Computed properties of Sr3NiAs2O9 (P-3m1)

This crystal was derived from Sr3ZnSb2O9 (P-3m1; itself a constructed crystal) by replacing Zn by Ni, then replacing Sb by As.

We optimised the atoms and lattice with plane-wave r2SCAN in VASP, keeping the symmetry. For comparison we relaxed it with PBEsol (VASP) and the machine-learned potential MACE-MPA-0.

Computing times, on virtual CPUs of a shared Intel Xeon server
Method | k-points | One run
r2SCAN (VASP) | 7×7×5 | not given
PBEsol (VASP) | 7×7×5 | not given
r2SCAN+SOC (VASP) | 7×7×5 | not given
r2SCAN-L (VASP) | 7×7×5 | not given
HSE06 (VASP) | 4×4×3 | not given
HSE03 (VASP) | 4×4×3 | not given
MACE-MPA-0 | n/a | under 1 s on 1 CPU
PBEsol+DMFT (w2dynamics) | 8×8×6 | 13 min on 8 CPUs
One run is the wall time to compute the 15-atom cell from scratch, at fixed geometry with those k-points, plus any analysis of its bands, orbitals and charges, which differs between methods. DMFT's k-points and times are for primitive cells, which can have fewer atoms, and one run covers its bands and all the iterations of its loop.

A machine-learned potential finds that this structure, once disturbed, distorts and gains at least 27 meV per atom. r2SCAN often misses the gap of magnetic compounds like this one. The density of states is a broadened average over interpolated bands, and can be 20% or more from the value at the Fermi level itself. The spins were started parallel, and another order may lie lower.

Property | r2SCAN | PBEsol | MACE-MPA-0
Formation energy (eV/atom) | −2.186 | −1.998 | n/a
Spin moment per atom (μB) | 0.13 | 0.14 | n/a
Volume per atom (Å³) | 11.38 | 11.33 | 11.87
Bulk modulus (GPa) | n/a | n/a | 136
Density of states within 0.4 eV of E_F (states/eV per atom) | 0.26 | 0.29 | n/a

It has no band gap in r2SCAN, and the states at the Fermi level are mainly Ni d and O p. Dynamical mean-field theory (PBEsol+DMFT in w2dynamics; U = 8.9 eV and J = 0.93 eV on Ni d; a static U of 2 eV on As p and 8 eV on O p) describes the paramagnet at 600 K. Such results depend on U and J, and a gap is typically 0.6 eV off. The paramagnet is an insulator, whose gap is set by a wide band with few states. It has a gap of about 1.2 eV and unscreened d moments of up to 1.8 μB.

At 0 K, MACE-MPA-0 finds it unstable, with imaginary vibration at the zone centre (down to 178i cm⁻¹).

The crystal is trigonal (P-3m1). Its primitive cell in POSCAR format:
Sr3NiAs2O9
1.0
5.4309 0 0
-2.7154 4.7033 0
0 0 6.6819
O Ni Sr As
9 1 3 2
Direct
0.5 0 0
0 0.5 0
0.5 0.5 0
0.174 0.826 0.6809
0.826 0.174 0.3191
0.174 0.348 0.6809
0.826 0.652 0.3191
0.652 0.826 0.6809
0.348 0.174 0.3191
0 0 0.5
0 0 0
0.3333 0.6667 0.3343
0.6667 0.3333 0.6657
0.3333 0.6667 0.8229
0.6667 0.3333 0.1771